Relaxed structures from a DFT study of atomic Cl adsorbed on Si-terminated Mo3Si(110) precovered with 3.0 C6H6 per nm²

They can include metastable forms and reference structures, such as a clean host or a free molecule. Learned potentials proposed many of the starting structures, and made any amorphous part.

A slab (C36H36Mo72Si36), relaxed in rev-vdW-DF2 with the first 48 atoms held:
180
Lattice="14.6733 0 0 -4.8911 13.8341 0 0 0 27.5" pbc="T T F"
Si 7.337 0 6
Si 3.261 1.153 6
Si -0.815 2.306 6
Si 9.782 3.459 6
Si 5.706 4.611 6
Si 1.63 5.764 6
Si -2.446 6.917 6
Si 8.152 8.07 6
Si 4.076 9.223 6
Si 0 10.376 6
Si -4.076 11.528 6
Si 6.522 12.681 6
Mo 0.815 0.288 6.865
Mo 9.782 0.865 6.865
Mo 7.337 2.594 6.865
Mo 1.63 3.17 6.865
Mo -0.815 4.9 6.865
Mo 8.152 5.476 6.865
Mo 5.706 7.205 6.865
Mo 0 7.782 6.865
Mo -2.446 9.511 6.865
Mo 6.521 10.087 6.865
Mo 4.076 11.817 6.865
Mo -1.63 12.393 6.865
Mo 5.299 0.576 7.729
Mo 12.635 0.576 7.729
Mo 4.484 2.882 7.729
Mo 11.82 2.882 7.729
Mo 3.668 5.188 7.729
Mo 11.005 5.188 7.729
Mo 2.853 7.493 7.729
Mo 10.19 7.493 7.729
Mo 2.038 9.799 7.729
Mo 9.375 9.799 7.729
Mo 1.223 12.105 7.729
Mo 8.559 12.105 7.729
Mo 8.152 0.288 8.594
Mo 2.446 0.865 8.594
Mo 0 2.594 8.594
Mo 8.967 3.17 8.594
Mo 6.522 4.9 8.594
Mo 0.815 5.476 8.594
Mo -1.63 7.205 8.594
Mo 7.337 7.782 8.594
Mo 4.891 9.511 8.594
Mo -0.815 10.087 8.594
Mo -3.261 11.817 8.594
Mo 5.706 12.393 8.594
Si 0.018 0.004 9.437
Si 10.579 1.148 9.438
Si 6.537 2.309 9.441
Si 2.43 3.452 9.436
Si -1.617 4.615 9.437
Si 8.952 5.758 9.439
Si 4.909 6.923 9.436
Si 0.799 8.066 9.435
Si -3.245 9.229 9.436
Si 7.324 10.372 9.439
Si 3.277 11.536 9.438
Si -0.829 12.678 9.441
Mo 4.173 1.473 10.322
Mo 12.945 1.983 10.312
Mo 10.695 3.782 10.325
Mo 4.795 4.288 10.313
Mo 2.543 6.09 10.309
Mo 11.318 6.594 10.317
Mo 9.062 8.395 10.315
Mo 3.165 8.901 10.313
Mo 0.911 10.702 10.313
Mo 9.683 11.205 10.328
Mo 7.434 13.002 10.314
Mo 1.532 13.513 10.326
Mo 1.224 1.731 11.16
Mo 8.561 1.731 11.166
Mo 0.406 4.036 11.162
Mo 7.741 4.035 11.163
Mo -0.406 6.341 11.158
Mo 6.927 6.341 11.163
Mo -1.218 8.648 11.161
Mo 6.115 8.649 11.16
Mo -2.037 10.953 11.158
Mo 5.302 10.952 11.162
Mo -2.853 13.256 11.166
Mo 4.483 13.258 11.162
Mo 11.351 1.419 12.112
Mo 5.778 2.05 12.121
Mo 3.19 3.732 12.103
Mo 12.311 4.353 12.119
Mo 9.719 6.028 12.115
Mo 4.136 6.657 12.11
Mo 1.569 8.333 12.11
Mo 10.671 8.961 12.104
Mo 8.073 10.636 12.134
Mo 2.511 11.258 12.112
Mo -0.077 12.935 12.131
Mo 9.038 13.571 12.107
Si 3.339 1.19 12.687
Si 13.787 2.27 12.676
Si 9.864 3.49 12.693
Si 5.62 4.599 12.682
Si 1.702 5.796 12.68
Si 12.154 6.898 12.683
Si 8.231 8.089 12.677
Si 4.006 9.198 12.687
Si 0.078 10.393 12.68
Si 10.518 11.5 12.698
Si 6.594 12.716 12.678
Si 2.368 13.801 12.69
H 8.832 1.47 14.996
H 6.345 2 14.956
H 9.468 6.013 15.016
H 11.309 1.579 15.056
H 7.799 4.01 15.105
H -1.775 13.097 15.211
H -2.503 10.72 15.297
H 10.27 8.327 15.405
C -1.071 12.324 15.529
C 6.048 2.843 15.595
C -1.484 10.988 15.586
H -0.457 2.135 15.735
H 1.902 2.923 15.721
C -0.24 3.206 15.737
C 1.084 3.646 15.741
C 6.869 3.971 15.678
C -1.289 4.134 15.742
C 1.363 5.016 15.749
C -1.01 5.503 15.749
H 0.538 7.012 15.746
H 7.537 8.053 15.735
C 6.942 8.969 15.746
C 7.582 10.213 15.749
H 8.673 10.266 15.735
H 12.347 3.792 15.75
H 2.4 5.357 15.757
C 0.316 5.942 15.752
H -1.832 6.221 15.764
H 5.05 7.928 15.753
C 5.548 8.901 15.767
H 3.702 10.024 15.809
C 4.793 10.078 15.796
C 5.429 11.322 15.81
C 6.825 11.387 15.784
H 4.843 12.244 15.834
H 7.323 12.358 15.801
H 0.567 13.701 15.823
C 9.359 1.25 15.929
C 0.24 12.662 15.875
C 10.754 1.307 15.961
C 9.968 6.264 15.96
H -0.913 8.954 16.02
C -0.587 9.996 15.984
C 10.416 7.568 16.18
H 4.217 1.903 16.251
C 4.859 2.784 16.322
C 0.723 10.339 16.337
C 1.136 11.67 16.282
C 6.496 5.043 16.491
H 7.143 5.918 16.567
H 2.16 11.941 16.552
H 1.422 9.56 16.652
H 9.812 4.258 16.757
C 10.161 5.279 16.93
H 7.559 0.881 17.067
C 8.65 0.909 17.083
C 11.44 1.021 17.143
C 4.489 3.856 17.138
H 12.531 1.07 17.169
C 5.304 4.987 17.217
C 11.056 7.891 17.378
H 11.406 8.911 17.555
H 3.562 3.809 17.712
H 5.015 5.825 17.855
C 10.809 5.602 18.125
C 9.336 0.616 18.263
C 10.731 0.672 18.293
C 11.254 6.906 18.349
H 10.97 4.831 18.88
H 8.781 0.344 19.162
H 11.267 0.442 19.216
H 11.763 7.155 19.282

A slab (C36H36Mo72Si36), relaxed in rev-vdW-DF2 with the first 48 atoms held:
180
Lattice="14.6733 0 0 -4.8911 13.8341 0 0 0 27.5" pbc="T T F"
Si 7.337 0 6
Si 3.261 1.153 6
Si -0.815 2.306 6
Si 9.782 3.459 6
Si 5.706 4.611 6
Si 1.63 5.764 6
Si -2.446 6.917 6
Si 8.152 8.07 6
Si 4.076 9.223 6
Si 0 10.376 6
Si -4.076 11.528 6
Si 6.522 12.681 6
Mo 0.815 0.288 6.865
Mo 9.782 0.865 6.865
Mo 7.337 2.594 6.865
Mo 1.63 3.17 6.865
Mo -0.815 4.9 6.865
Mo 8.152 5.476 6.865
Mo 5.706 7.205 6.865
Mo 0 7.782 6.865
Mo -2.446 9.511 6.865
Mo 6.521 10.087 6.865
Mo 4.076 11.817 6.865
Mo -1.63 12.393 6.865
Mo 5.299 0.576 7.729
Mo 12.635 0.576 7.729
Mo 4.484 2.882 7.729
Mo 11.82 2.882 7.729
Mo 3.668 5.188 7.729
Mo 11.005 5.188 7.729
Mo 2.853 7.493 7.729
Mo 10.19 7.493 7.729
Mo 2.038 9.799 7.729
Mo 9.375 9.799 7.729
Mo 1.223 12.105 7.729
Mo 8.559 12.105 7.729
Mo 8.152 0.288 8.594
Mo 2.446 0.865 8.594
Mo 0 2.594 8.594
Mo 8.967 3.17 8.594
Mo 6.522 4.9 8.594
Mo 0.815 5.476 8.594
Mo -1.63 7.205 8.594
Mo 7.337 7.782 8.594
Mo 4.891 9.511 8.594
Mo -0.815 10.087 8.594
Mo -3.261 11.817 8.594
Mo 5.706 12.393 8.594
Si 0.015 0.007 9.435
Si 10.587 1.149 9.44
Si 6.54 2.311 9.437
Si 2.431 3.454 9.437
Si -1.613 4.615 9.437
Si 8.952 5.76 9.436
Si 4.907 6.925 9.438
Si 0.801 8.068 9.441
Si -3.245 9.228 9.438
Si 7.322 10.371 9.436
Si 3.275 11.534 9.438
Si -0.825 12.676 9.44
Mo 4.176 1.475 10.308
Mo 12.946 1.984 10.326
Mo 10.697 3.78 10.309
Mo 4.796 4.29 10.317
Mo 2.541 6.09 10.31
Mo 11.317 6.596 10.316
Mo 9.066 8.395 10.319
Mo 3.161 8.899 10.322
Mo 0.911 10.698 10.322
Mo 9.688 11.207 10.319
Mo 7.433 13.008 10.319
Mo 1.534 13.512 10.325
Mo 1.226 1.731 11.16
Mo 8.565 1.732 11.158
Mo 0.409 4.038 11.162
Mo 7.747 4.037 11.162
Mo -0.404 6.343 11.155
Mo 6.93 6.341 11.158
Mo -1.222 8.647 11.166
Mo 6.114 8.647 11.162
Mo -2.037 10.954 11.164
Mo 5.299 10.953 11.158
Mo -2.847 13.26 11.154
Mo 4.488 13.261 11.161
Mo 11.336 1.423 12.136
Mo 5.77 2.042 12.109
Mo 3.189 3.723 12.111
Mo 12.289 4.343 12.111
Mo 9.709 6.028 12.107
Mo 4.137 6.649 12.111
Mo 1.56 8.326 12.14
Mo 10.672 8.963 12.118
Mo 8.078 10.637 12.108
Mo 2.526 11.267 12.111
Mo -0.077 12.955 12.133
Mo 9.047 13.578 12.107
Si 3.334 1.192 12.671
Si 13.785 2.279 12.696
Si 9.855 3.496 12.676
Si 5.63 4.582 12.687
Si 1.704 5.783 12.678
Si 12.151 6.884 12.682
Si 8.228 8.097 12.684
Si 3.998 9.19 12.688
Si 0.081 10.41 12.686
Si 10.521 11.511 12.685
Si 6.609 12.708 12.683
Si 2.369 13.811 12.689
H 4.559 11.948 14.564
H 6.272 6.973 14.774
H 10.165 8.945 14.918
H 9.038 0.866 15.12
H -1.896 12.076 15.063
H 1.402 0.148 15.249
H -0.858 6.181 15.189
H -0.162 8.567 15.207
C 9.661 1.703 15.442
H 8.029 3.127 15.429
H 5.969 10.079 15.4
C -1.547 13.046 15.423
C 2.449 0.282 15.534
H 11.463 0.514 15.545
C 0.164 6.447 15.47
C 0.563 7.789 15.459
C 4.363 11.515 15.549
C 9.095 2.972 15.612
C 11.027 1.508 15.665
H 0.486 12.378 15.683
H 0.761 4.402 15.809
H 5.527 4.865 15.847
C 1.075 5.449 15.817
C 6.654 6.701 15.762
H 11.364 6.983 15.838
C 1.877 8.128 15.795
C 10.809 9.065 15.796
H 2.194 9.174 15.788
C -0.206 13.219 15.769
H 7.906 8.454 15.935
C 2.9 1.524 15.988
C 9.896 4.046 16.013
C 5.155 10.465 16.02
H 10.406 11.177 15.983
H 2.706 12.829 15.951
H 2.203 2.362 16.064
C 11.827 2.586 16.058
H 9.451 5.035 16.147
C 5.136 0.63 16.221
H 12.895 2.434 16.226
C 11.263 3.85 16.235
C 2.387 5.792 16.166
C 2.787 7.127 16.153
C 4.245 1.697 16.33
C 11.478 7.958 16.321
C 3.318 12.009 16.331
H 3.102 5.013 16.439
C 6.232 5.516 16.37
H 3.813 7.393 16.415
C 7.568 7.532 16.414
C 10.938 10.316 16.399
H 6.186 0.772 16.488
H 11.891 4.687 16.547
H 4.598 2.67 16.679
C 4.903 9.915 17.279
C -2.389 8.104 17.45
C -2.926 10.464 17.528
C 6.716 5.169 17.633
H 5.524 9.097 17.65
C 3.059 11.455 17.586
C 8.057 7.183 17.675
H -1.855 7.244 17.859
H -2.813 11.444 17.994
H 6.39 4.242 18.111
C -2.252 9.358 18.051
C 3.854 10.408 18.059
H 8.781 7.83 18.175
H 2.238 11.838 18.195
C 7.626 6.004 18.286
H -1.614 9.474 18.929
H 3.655 9.971 19.039
H 8.009 5.728 19.271

A slab (C36H36Mo72Si36), relaxed in rev-vdW-DF2 with the first 48 atoms held:
180
Lattice="14.6733 0 0 -4.8911 13.8341 0 0 0 27.5" pbc="T T F"
Si 7.337 0 6
Si 3.261 1.153 6
Si -0.815 2.306 6
Si 9.782 3.459 6
Si 5.706 4.611 6
Si 1.63 5.764 6
Si -2.446 6.917 6
Si 8.152 8.07 6
Si 4.076 9.223 6
Si 0 10.376 6
Si -4.076 11.528 6
Si 6.522 12.681 6
Mo 0.815 0.288 6.865
Mo 9.782 0.865 6.865
Mo 7.337 2.594 6.865
Mo 1.63 3.17 6.865
Mo -0.815 4.9 6.865
Mo 8.152 5.476 6.865
Mo 5.706 7.205 6.865
Mo 0 7.782 6.865
Mo -2.446 9.511 6.865
Mo 6.521 10.087 6.865
Mo 4.076 11.817 6.865
Mo -1.63 12.393 6.865
Mo 5.299 0.576 7.729
Mo 12.635 0.576 7.729
Mo 4.484 2.882 7.729
Mo 11.82 2.882 7.729
Mo 3.668 5.188 7.729
Mo 11.005 5.188 7.729
Mo 2.853 7.493 7.729
Mo 10.19 7.493 7.729
Mo 2.038 9.799 7.729
Mo 9.375 9.799 7.729
Mo 1.223 12.105 7.729
Mo 8.559 12.105 7.729
Mo 8.152 0.288 8.594
Mo 2.446 0.865 8.594
Mo 0 2.594 8.594
Mo 8.967 3.17 8.594
Mo 6.522 4.9 8.594
Mo 0.815 5.476 8.594
Mo -1.63 7.205 8.594
Mo 7.337 7.782 8.594
Mo 4.891 9.511 8.594
Mo -0.815 10.087 8.594
Mo -3.261 11.817 8.594
Mo 5.706 12.393 8.594
Si 0.018 0.004 9.437
Si 10.58 1.148 9.438
Si 6.536 2.309 9.441
Si 2.43 3.452 9.437
Si -1.617 4.615 9.437
Si 8.952 5.758 9.439
Si 4.909 6.923 9.436
Si 0.799 8.066 9.435
Si -3.245 9.229 9.436
Si 7.325 10.372 9.439
Si 3.277 11.536 9.438
Si -0.829 12.678 9.441
Mo 4.173 1.473 10.323
Mo 12.946 1.983 10.312
Mo 10.695 3.782 10.325
Mo 4.796 4.287 10.313
Mo 2.543 6.089 10.309
Mo 11.318 6.593 10.317
Mo 9.062 8.395 10.315
Mo 3.166 8.901 10.314
Mo 0.912 10.701 10.312
Mo 9.684 11.205 10.328
Mo 7.434 13.002 10.314
Mo 1.533 13.513 10.325
Mo 1.224 1.73 11.161
Mo 8.561 1.731 11.166
Mo 0.406 4.036 11.162
Mo 7.742 4.035 11.162
Mo -0.406 6.34 11.158
Mo 6.927 6.34 11.163
Mo -1.218 8.648 11.161
Mo 6.116 8.649 11.161
Mo -2.036 10.952 11.158
Mo 5.303 10.952 11.162
Mo -2.853 13.256 11.167
Mo 4.484 13.258 11.162
Mo 11.351 1.418 12.111
Mo 5.78 2.05 12.124
Mo 3.19 3.731 12.103
Mo 12.311 4.352 12.119
Mo 9.718 6.027 12.113
Mo 4.136 6.657 12.11
Mo 1.57 8.332 12.111
Mo 10.67 8.96 12.104
Mo 8.074 10.636 12.134
Mo 2.51 11.257 12.112
Mo -0.076 12.934 12.129
Mo 9.038 13.57 12.107
Si 3.34 1.189 12.688
Si 13.788 2.27 12.677
Si 9.865 3.489 12.694
Si 5.621 4.599 12.681
Si 1.702 5.795 12.68
Si 12.155 6.897 12.683
Si 8.231 8.088 12.679
Si 4.006 9.198 12.688
Si 0.079 10.391 12.678
Si 10.519 11.499 12.699
Si 6.595 12.715 12.68
Si 2.369 13.798 12.688
H 6.458 1.975 14.89
H 8.977 1.4 14.951
H 9.559 5.996 15.046
H 7.891 3.993 15.112
H 11.444 1.544 15.164
H -1.718 13.012 15.205
H -2.438 10.633 15.286
H 10.336 8.327 15.366
C 6.135 2.806 15.531
C -1.013 12.242 15.53
C -1.421 10.904 15.583
H 1.851 2.83 15.718
C 1.055 3.578 15.747
C 6.945 3.937 15.659
C 1.374 4.939 15.747
H 2.421 5.252 15.738
H 0.609 6.959 15.75
H -0.53 2.114 15.767
C -0.282 3.178 15.763
H 12.325 3.825 15.8
C -1.302 4.136 15.778
C -0.984 5.496 15.779
C 0.355 5.896 15.762
H -1.784 6.239 15.801
H 5.138 7.842 15.756
H 7.623 8.011 15.759
C 5.619 8.823 15.774
C 7.012 8.916 15.763
H 3.754 9.914 15.805
C 4.843 9.987 15.798
C 7.63 10.171 15.769
H 8.719 10.243 15.763
C 5.458 11.242 15.813
C 6.852 11.332 15.796
H 4.856 12.153 15.831
H 7.333 12.312 15.815
H 0.617 13.626 15.835
C 9.45 1.187 15.915
C 0.294 12.584 15.885
C 10.839 1.264 16.033
C 10.023 6.289 15.997
H -0.848 8.873 16.026
C -0.524 9.915 15.99
H 4.291 1.843 16.114
C 4.926 2.726 16.223
C 10.459 7.603 16.177
C 0.782 10.263 16.349
C 1.192 11.595 16.296
C 6.54 4.993 16.477
H 7.178 5.872 16.587
H 2.213 11.869 16.572
H 1.482 9.487 16.671
H 7.588 0.789 16.938
H 9.841 4.319 16.874
C 8.676 0.833 17.022
C 4.524 3.78 17.045
C 10.182 5.348 17.015
C 5.328 4.916 17.166
C 11.454 0.986 17.256
H 12.54 1.051 17.351
C 11.054 7.981 17.382
H 11.393 9.009 17.527
H 3.581 3.719 17.59
H 5.012 5.743 17.807
C 9.29 0.549 18.243
C 10.785 5.725 18.218
C 10.68 0.625 18.36
C 11.218 7.04 18.401
H 10.919 4.988 19.012
H 8.683 0.271 19.107
H 11.16 0.404 19.314
H 11.689 7.332 19.342

A slab (C36H36Mo72Si36), relaxed in rev-vdW-DF2 with the first 48 atoms held:
180
Lattice="14.6733 0 0 -4.8911 13.8341 0 0 0 27.5" pbc="T T F"
Si 7.337 0 6
Si 3.261 1.153 6
Si -0.815 2.306 6
Si 9.782 3.459 6
Si 5.706 4.611 6
Si 1.63 5.764 6
Si -2.446 6.917 6
Si 8.152 8.07 6
Si 4.076 9.223 6
Si 0 10.376 6
Si -4.076 11.528 6
Si 6.522 12.681 6
Mo 0.815 0.288 6.865
Mo 9.782 0.865 6.865
Mo 7.337 2.594 6.865
Mo 1.63 3.17 6.865
Mo -0.815 4.9 6.865
Mo 8.152 5.476 6.865
Mo 5.706 7.205 6.865
Mo 0 7.782 6.865
Mo -2.446 9.511 6.865
Mo 6.521 10.087 6.865
Mo 4.076 11.817 6.865
Mo -1.63 12.393 6.865
Mo 5.299 0.576 7.729
Mo 12.635 0.576 7.729
Mo 4.484 2.882 7.729
Mo 11.82 2.882 7.729
Mo 3.668 5.188 7.729
Mo 11.005 5.188 7.729
Mo 2.853 7.493 7.729
Mo 10.19 7.493 7.729
Mo 2.038 9.799 7.729
Mo 9.375 9.799 7.729
Mo 1.223 12.105 7.729
Mo 8.559 12.105 7.729
Mo 8.152 0.288 8.594
Mo 2.446 0.865 8.594
Mo 0 2.594 8.594
Mo 8.967 3.17 8.594
Mo 6.522 4.9 8.594
Mo 0.815 5.476 8.594
Mo -1.63 7.205 8.594
Mo 7.337 7.782 8.594
Mo 4.891 9.511 8.594
Mo -0.815 10.087 8.594
Mo -3.261 11.817 8.594
Mo 5.706 12.393 8.594
Si 0.016 0.004 9.436
Si 10.58 1.149 9.438
Si 6.539 2.311 9.438
Si 2.431 3.454 9.436
Si -1.616 4.617 9.441
Si 8.953 5.759 9.436
Si 4.905 6.922 9.44
Si 0.799 8.063 9.436
Si -3.246 9.227 9.437
Si 7.324 10.37 9.438
Si 3.276 11.535 9.435
Si -0.828 12.677 9.44
Mo 4.174 1.473 10.312
Mo 12.946 1.986 10.31
Mo 10.701 3.782 10.319
Mo 4.794 4.292 10.315
Mo 2.544 6.087 10.324
Mo 11.32 6.59 10.32
Mo 9.062 8.395 10.316
Mo 3.166 8.898 10.313
Mo 0.909 10.702 10.314
Mo 9.686 11.204 10.32
Mo 7.433 13.004 10.317
Mo 1.531 13.512 10.323
Mo 1.224 1.728 11.162
Mo 8.562 1.731 11.164
Mo 0.407 4.035 11.157
Mo 7.748 4.037 11.156
Mo -0.406 6.339 11.163
Mo 6.925 6.34 11.166
Mo -1.226 8.645 11.161
Mo 6.115 8.647 11.166
Mo -2.039 10.952 11.161
Mo 5.305 10.956 11.159
Mo -2.851 13.257 11.161
Mo 4.482 13.259 11.158
Mo 11.352 1.419 12.113
Mo 5.772 2.043 12.11
Mo 3.188 3.725 12.11
Mo 12.309 4.343 12.138
Mo 9.707 6.023 12.106
Mo 4.149 6.657 12.13
Mo 1.558 8.328 12.102
Mo 10.663 8.963 12.112
Mo 8.078 10.638 12.122
Mo 2.515 11.272 12.099
Mo -0.079 12.942 12.132
Mo 9.042 13.57 12.106
Si 3.341 1.194 12.678
Si 13.789 2.268 12.675
Si 9.87 3.486 12.683
Si 5.625 4.575 12.679
Si 1.711 5.791 12.697
Si 12.144 6.895 12.686
Si 8.234 8.092 12.684
Si 3.993 9.211 12.67
Si 0.085 10.389 12.675
Si 10.516 11.502 12.692
Si 6.6 12.715 12.685
Si 2.36 13.814 12.692
H 7.808 3.603 14.583
H 4.074 12.334 14.55
H -1.686 11.694 14.836
H -0.596 5.413 14.988
H -2.999 13.777 15.143
H 1.028 3.553 15.28
H 4.894 8.183 15.275
C -0.94 4.444 15.358
C -1.245 12.538 15.373
C -0.025 3.398 15.529
H 11.665 5.057 15.518
H 8.749 5.729 15.462
H 6.28 6.13 15.5
C 8.133 3.667 15.625
C 12.381 4.243 15.648
C 4.276 12.213 15.618
C -1.989 13.709 15.558
C 4.447 7.264 15.661
H 3.288 10.302 15.733
H 6.55 10.285 15.665
H 0.642 11.543 15.73
H 10.197 0.268 15.779
C 5.23 6.114 15.795
C 7.625 10.202 15.837
H 7.932 12.338 15.839
H 7.615 8.043 15.915
H 2.479 8.129 15.908
C 8.403 11.358 15.943
C 0.055 12.452 15.879
H 7.639 1.611 16.045
C -0.465 2.159 15.997
C 3.1 7.238 16.034
C 8.226 8.946 15.973
H 0.247 1.341 16.134
C 11.941 2.997 16.112
C 8.646 4.866 16.127
C 9.602 8.846 16.191
C 9.775 11.258 16.181
C 3.455 0.952 16.252
C 12.854 1.96 16.289
H 10.883 2.845 16.332
C 4.673 4.944 16.317
H 10.075 7.865 16.276
C 10.378 10.003 16.295
C 3.84 11.067 16.285
H -4.291 12.16 16.278
C 4.976 13.204 16.309
H 2.876 1.868 16.386
H 5.294 4.051 16.419
C 8.024 2.549 16.453
H -3.22 9.928 16.469
H 12.516 0.986 16.65
C 2.543 6.071 16.553
C 0.608 13.531 16.573
C 3.332 4.926 16.7
C 4.753 0.862 16.761
H 1.491 6.049 16.847
H 1.624 13.453 16.967
H 2.895 4.02 17.125
H 5.187 1.705 17.303
C 9.029 4.953 17.466
C 4.116 10.9 17.643
C 5.249 13.04 17.669
C 8.411 2.634 17.792
H 9.424 5.89 17.866
H 3.786 9.997 18.162
H 5.797 13.812 18.215
C 8.907 3.837 18.299
C 4.823 11.887 18.334
H 8.332 1.758 18.44
H 9.208 3.905 19.346
H 5.046 11.755 19.394

A slab (C36ClH36Mo72Si36), relaxed in rev-vdW-DF2 with the first 48 atoms held:
181
Lattice="14.6733 0 0 -4.8911 13.8341 0 0 0 27.5" pbc="T T F"
Si 7.337 0 6
Si 3.261 1.153 6
Si -0.815 2.306 6
Si 9.782 3.459 6
Si 5.706 4.611 6
Si 1.63 5.764 6
Si -2.446 6.917 6
Si 8.152 8.07 6
Si 4.076 9.223 6
Si 0 10.376 6
Si -4.076 11.528 6
Si 6.522 12.681 6
Mo 0.815 0.288 6.865
Mo 9.782 0.865 6.865
Mo 7.337 2.594 6.865
Mo 1.63 3.17 6.865
Mo -0.815 4.9 6.865
Mo 8.152 5.476 6.865
Mo 5.706 7.205 6.865
Mo 0 7.782 6.865
Mo -2.446 9.511 6.865
Mo 6.521 10.087 6.865
Mo 4.076 11.817 6.865
Mo -1.63 12.393 6.865
Mo 5.299 0.576 7.729
Mo 12.635 0.576 7.729
Mo 4.484 2.882 7.729
Mo 11.82 2.882 7.729
Mo 3.668 5.188 7.729
Mo 11.005 5.188 7.729
Mo 2.853 7.493 7.729
Mo 10.19 7.493 7.729
Mo 2.038 9.799 7.729
Mo 9.375 9.799 7.729
Mo 1.223 12.105 7.729
Mo 8.559 12.105 7.729
Mo 8.152 0.288 8.594
Mo 2.446 0.865 8.594
Mo 0 2.594 8.594
Mo 8.967 3.17 8.594
Mo 6.522 4.9 8.594
Mo 0.815 5.476 8.594
Mo -1.63 7.205 8.594
Mo 7.337 7.782 8.594
Mo 4.891 9.511 8.594
Mo -0.815 10.087 8.594
Mo -3.261 11.817 8.594
Mo 5.706 12.393 8.594
Si 0.017 0.006 9.441
Si 10.581 1.153 9.442
Si 6.535 2.311 9.439
Si 2.434 3.454 9.437
Si -1.615 4.623 9.44
Si 8.963 5.763 9.443
Si 4.906 6.921 9.435
Si 0.801 8.063 9.435
Si -3.239 9.227 9.437
Si 7.326 10.369 9.444
Si 3.278 11.533 9.436
Si -0.833 12.677 9.436
Mo 4.174 1.478 10.326
Mo 12.944 1.986 10.313
Mo 10.681 3.811 10.315
Mo 4.801 4.288 10.319
Mo 2.543 6.088 10.322
Mo 11.306 6.59 10.325
Mo 9.07 8.368 10.304
Mo 3.163 8.899 10.318
Mo 0.916 10.697 10.311
Mo 9.683 11.208 10.318
Mo 7.435 13.003 10.313
Mo 1.534 13.511 10.307
Mo 1.229 1.734 11.163
Mo 8.554 1.726 11.156
Mo 0.415 4.039 11.16
Mo 7.755 4.039 11.168
Mo -0.401 6.347 11.158
Mo 6.939 6.345 11.165
Mo -1.208 8.65 11.152
Mo 6.109 8.648 11.153
Mo -2.029 10.956 11.16
Mo 5.301 10.954 11.158
Mo -2.85 13.26 11.164
Mo 4.484 13.256 11.16
Mo 11.348 1.422 12.116
Mo 5.791 2.042 12.121
Mo 3.198 3.723 12.115
Mo 12.304 4.361 12.1
Mo 4.152 6.66 12.108
Mo 1.561 8.339 12.121
Mo 10.684 8.965 12.073
Mo 8.083 10.645 12.143
Mo 2.507 11.258 12.114
Mo -0.06 12.943 12.099
Mo 9.043 13.574 12.112
Mo 9.591 5.992 12.288
Si 3.349 1.179 12.7
Si 13.777 2.291 12.67
Si 9.87 3.453 12.674
Si 5.637 4.592 12.686
Si 1.713 5.794 12.692
Si 12.125 6.898 12.672
Si 8.214 8.134 12.653
Si 4.006 9.199 12.69
Si 0.077 10.405 12.688
Si 10.524 11.488 12.683
Si 6.598 12.722 12.674
Si 2.377 13.792 12.676
H 0.632 0.623 14.545
H -0.861 5.198 14.548
Cl 9.327 5.978 14.733
H 3.194 3.939 14.984
H -1.346 7.782 15.281
H -2.071 10.158 15.323
H -2.669 12.723 15.319
H 5.838 2.126 15.435
H 7.603 3.894 15.416
C 0.411 0.053 15.455
C 6.89 1.854 15.548
C 7.873 2.844 15.549
C -1 4.715 15.521
C 7.649 10.499 15.542
H 8.505 11.173 15.475
H 6.2 12.099 15.55
H 1.026 3.977 15.595
C -0.648 8.557 15.606
H 8.857 8.699 15.617
C 7.847 9.114 15.626
C -1.056 9.894 15.636
C 6.351 11.017 15.588
C 7.253 0.513 15.717
C 9.217 2.496 15.717
H 9.98 3.277 15.733
H 11.606 5.325 15.709
C 6.75 8.253 15.739
C 5.255 10.158 15.695
H 4.24 10.562 15.716
H 1.589 13.574 15.728
H 13.226 1.084 15.831
H 6.92 7.175 15.789
H 4.598 8.104 15.846
C 5.456 8.776 15.768
C 8.597 0.163 15.879
C 9.58 1.155 15.876
C 3.675 3.697 15.938
C -3.575 12.919 15.9
H 10.633 0.887 16.002
H 4.835 5.516 15.954
H 0.962 7.166 15.974
C 0.65 8.213 15.988
H 3.984 12.948 16.007
C 0.068 4.038 16.114
C -0.168 10.886 16.064
H -0.487 11.932 16.093
C 13.921 0.316 16.18
H 2.651 1.805 16.159
C 12.441 4.794 16.173
C 1.536 9.207 16.414
C 4.599 4.588 16.483
C 1.127 10.541 16.456
C 3.374 2.501 16.591
H 2.545 8.936 16.731
H 1.817 11.314 16.803
C -3.83 12.217 17.08
C -0.09 3.447 17.368
C 12.279 4.188 17.422
H -3.125 11.461 17.433
C 8.774 13.447 17.359
C 5.227 4.284 17.692
C 4.004 2.197 17.801
H 0.749 2.926 17.834
C 9.68 12.483 17.809
H 11.315 4.245 17.931
H 7.867 13.652 17.932
C 13.35 3.519 18.02
H 5.956 4.975 18.119
H 3.775 1.262 18.316
C 4.929 3.088 18.349
H 9.477 11.931 18.728
H 13.223 3.053 18.999
H 5.426 2.847 19.29
